Relaxed structures: Ni3Al with Pt on 2 of 15 Ni sites and Sn on 2 of 5 Al sites

The cell and atoms relaxed within their starting symmetry. The learned potential PET-MAD chose the sites of any additives.

The crystal (Al3Ni13Pt2Sn2), relaxed in r2SCAN:
{"group": "Cm", "cell": {"a": 15.555, "b": 5.143, "c": 6.332, "beta": 106.15}, "sites": [["Al", "2a", 0.0009, 0, 0.0013], ["Al", "2a", 0.2987, 0.5, 0.1955], ["Al", "2a", 0.4016, 0, 0.6067], ["Ni", "2a", 0.0973, 0, 0.3876], ["Ni", "2a", 0.2015, 0.5, 0.8105], ["Ni", "2a", 0.4988, 0, 0.9934], ["Ni", "4b", 0.0483, 0.2543, 0.7066], ["Ni", "4b", 0.1474, 0.2524, 0.0981], ["Ni", "4b", 0.25, 0.2519, 0.5009], ["Ni", "4b", 0.3531, 0.2539, 0.9039], ["Ni", "4b", 0.4514, 0.2564, 0.2912], ["Pt", "2a", 0.303, 0, 0.2105], ["Pt", "2a", 0.4004, 0.5, 0.5983], ["Sn", "2a", 0.0993, 0.5, 0.4027], ["Sn", "2a", 0.1981, 0, 0.7921]]}
